Relaxed structures: Im-3m Nb(110) on Fm-3m NiSi2(110)

8 cells of Nb(110) on 3 of NiSi2(110), with [001] along [1-1-2]; the film is strained by −0.1% and −0.1% in the plane and +0.3% along its normal. The learned potential PET-MAD placed the film on the substrate, for up to three pairs of terminations. DFT then relaxed up to 6 Å on each side of the interface, with the rest of the substrate held and the rest of the film rigid, and the same atoms of each slab alone.

The strained slab of Im-3m Nb(110) alone (Nb40), relaxed in r2SCAN+rVV10:
40
Lattice="3.8004 5.3745 0 -7.6007 5.3745 0 0 0 22.4" pbc="T T F"
Nb -2.361 2.696 6.623
Nb 0.49 2.696 6.623
Nb -6.161 5.383 6.623
Nb -3.311 5.383 6.623
Nb -0.46 5.383 6.623
Nb 2.39 5.383 6.623
Nb -4.261 8.07 6.623
Nb -1.411 8.07 6.623
Nb -0.46 1.354 8.851
Nb -4.261 4.042 8.851
Nb -1.41 4.042 8.851
Nb 1.44 4.042 8.851
Nb -5.211 6.729 8.851
Nb -2.36 6.729 8.851
Nb 0.49 6.729 8.851
Nb -3.31 9.416 8.851
Nb -2.359 2.699 11.198
Nb 0.492 2.699 11.198
Nb -6.159 5.386 11.198
Nb -3.309 5.386 11.198
Nb -0.458 5.386 11.198
Nb 2.392 5.386 11.198
Nb -4.259 8.073 11.198
Nb -1.409 8.073 11.198
Nb -0.46 1.354 13.548
Nb -4.261 4.041 13.548
Nb -1.411 4.041 13.548
Nb 1.44 4.041 13.548
Nb -5.211 6.728 13.548
Nb -2.361 6.728 13.548
Nb 0.49 6.728 13.548
Nb -3.311 9.416 13.548
Nb -2.361 2.695 15.777
Nb 0.489 2.695 15.777
Nb -6.161 5.382 15.777
Nb -3.311 5.382 15.777
Nb -0.461 5.382 15.777
Nb 2.39 5.382 15.777
Nb -4.261 8.07 15.777
Nb -1.411 8.07 15.777
